Relaxed structures from a DFT study of the reaction SiCl2(g) + Cl* → SiCl3* (insertion in a surface bond) at a surface Si atom on Cl-covered Si(001)-2×1, strained by −3.0% in its plane

They can include metastable forms and reference structures, such as a clean host or a free molecule. Learned potentials proposed many of the starting structures, and made any amorphous part.

A slab (Cl18H32Si113), relaxed in r2SCAN+rVV10 with the first 64 atoms held:
163
Lattice="14.9135 0 0 0 14.9135 0 0 0 27.5" pbc="T T F"
H 1.864 0.753 6
H 5.593 0.753 6
H 9.321 0.753 6
H 13.049 0.753 6
H 1.864 2.975 6
H 5.593 2.975 6
H 9.321 2.975 6
H 13.049 2.975 6
H 1.864 4.482 6
H 5.593 4.482 6
H 9.321 4.482 6
H 13.049 4.482 6
H 1.864 6.704 6
H 5.593 6.704 6
H 9.321 6.704 6
H 13.049 6.704 6
H 1.864 8.21 6
H 5.593 8.21 6
H 9.321 8.21 6
H 13.049 8.21 6
H 1.864 10.432 6
H 5.593 10.432 6
H 9.321 10.432 6
H 13.049 10.432 6
H 1.864 11.938 6
H 5.593 11.938 6
H 9.321 11.938 6
H 13.049 11.938 6
H 1.864 14.16 6
H 5.593 14.16 6
H 9.321 14.16 6
H 13.049 14.16 6
Si 1.864 1.864 6.993
Si 5.593 1.864 6.993
Si 9.321 1.864 6.993
Si 13.049 1.864 6.993
Si 1.864 5.593 6.993
Si 5.593 5.593 6.993
Si 9.321 5.593 6.993
Si 13.049 5.593 6.993
Si 1.864 9.321 6.993
Si 5.593 9.321 6.993
Si 9.321 9.321 6.993
Si 13.049 9.321 6.993
Si 1.864 13.049 6.993
Si 5.593 13.049 6.993
Si 9.321 13.049 6.993
Si 13.049 13.049 6.993
Si 0 1.864 8.38
Si 3.728 1.864 8.38
Si 7.457 1.864 8.38
Si 11.185 1.864 8.38
Si 0 5.593 8.38
Si 3.728 5.593 8.38
Si 7.457 5.593 8.38
Si 11.185 5.593 8.38
Si 0 9.321 8.38
Si 3.728 9.321 8.38
Si 7.457 9.321 8.38
Si 11.185 9.321 8.38
Si 0 13.049 8.38
Si 3.728 13.049 8.38
Si 7.457 13.049 8.38
Si 11.185 13.049 8.38
Si 3.757 0 9.768
Si 7.429 0 9.769
Si 11.213 0 9.768
Si 14.886 0 9.768
Si 3.756 3.729 9.767
Si 7.429 3.729 9.768
Si 11.213 3.728 9.767
Si 14.886 3.729 9.768
Si 3.755 7.457 9.767
Si 7.428 7.457 9.768
Si 11.215 7.457 9.767
Si 14.886 7.457 9.768
Si 3.756 11.185 9.768
Si 7.428 11.185 9.768
Si 11.214 11.186 9.766
Si 14.886 11.185 9.768
Si 1.865 0 11.091
Si 9.321 0 11.092
Si 1.865 3.73 11.091
Si 9.322 3.726 11.09
Si 1.865 7.458 11.091
Si 9.322 7.457 11.088
Si 1.864 11.186 11.092
Si 9.322 11.188 11.088
Si 5.592 -0.001 11.221
Si 13.049 0 11.219
Si 5.592 3.726 11.218
Si 13.049 3.728 11.22
Si 5.591 7.456 11.218
Si 13.049 7.456 11.22
Si 5.592 11.186 11.22
Si 13.049 11.186 11.219
Si 1.865 1.865 12.449
Si 9.325 5.593 12.446
Si 9.323 9.323 12.444
Si 9.322 1.864 12.452
Si 1.864 5.594 12.451
Si 1.864 9.321 12.452
Si 9.321 13.049 12.453
Si 1.865 13.05 12.451
Si 5.59 1.864 12.639
Si 13.049 1.864 12.638
Si 5.587 5.59 12.634
Si 13.049 5.592 12.638
Si 5.586 9.321 12.635
Si 13.049 9.321 12.636
Si 5.593 13.049 12.639
Si 13.05 13.049 12.637
Si 0.071 1.863 13.937
Si 3.656 1.865 13.941
Si 7.526 1.861 13.938
Si 11.115 1.864 13.941
Si 0.069 5.591 13.939
Si 3.656 5.593 13.942
Si 7.526 5.585 13.926
Si 11.115 5.591 13.94
Si 0.068 9.321 13.937
Si 3.657 9.319 13.944
Si 7.526 9.328 13.926
Si 11.112 9.324 13.936
Si 0.071 13.049 13.939
Si 3.658 13.048 13.94
Si 7.527 13.047 13.941
Si 11.116 13.048 13.94
Si 0.665 -0.001 15.195
Si 3.063 0 15.194
Si 10.521 -0.001 15.195
Si 0.665 3.727 15.192
Si 3.062 3.729 15.198
Si 8.122 3.727 15.187
Si 10.518 3.728 15.196
Si 0.662 7.457 15.192
Si 3.059 7.456 15.201
Si 8.123 7.456 15.161
Si 10.519 7.459 15.19
Si 0.666 11.185 15.193
Si 3.063 11.185 15.197
Si 8.125 11.183 15.196
Si 10.521 11.185 15.197
Si 8.124 14.912 15.195
Cl 3.771 0.003 17.121
Cl 7.416 0 17.122
Cl 11.229 0.004 17.122
Cl 14.872 -0.001 17.123
Cl 3.771 3.735 17.125
Cl 7.395 3.736 17.11
Cl 11.219 3.736 17.126
Cl 14.862 3.728 17.117
Cl 3.751 7.451 17.134
Cl 7.346 7.479 17.079
Cl 11.211 7.471 17.125
Cl 14.861 7.456 17.117
Cl 3.776 11.186 17.122
Cl 7.42 11.171 17.125
Cl 11.225 11.179 17.126
Cl 14.864 11.186 17.119
Si 8.727 6.185 19.618
Cl 6.749 5.825 20.209
Cl 8.998 8.139 20.304
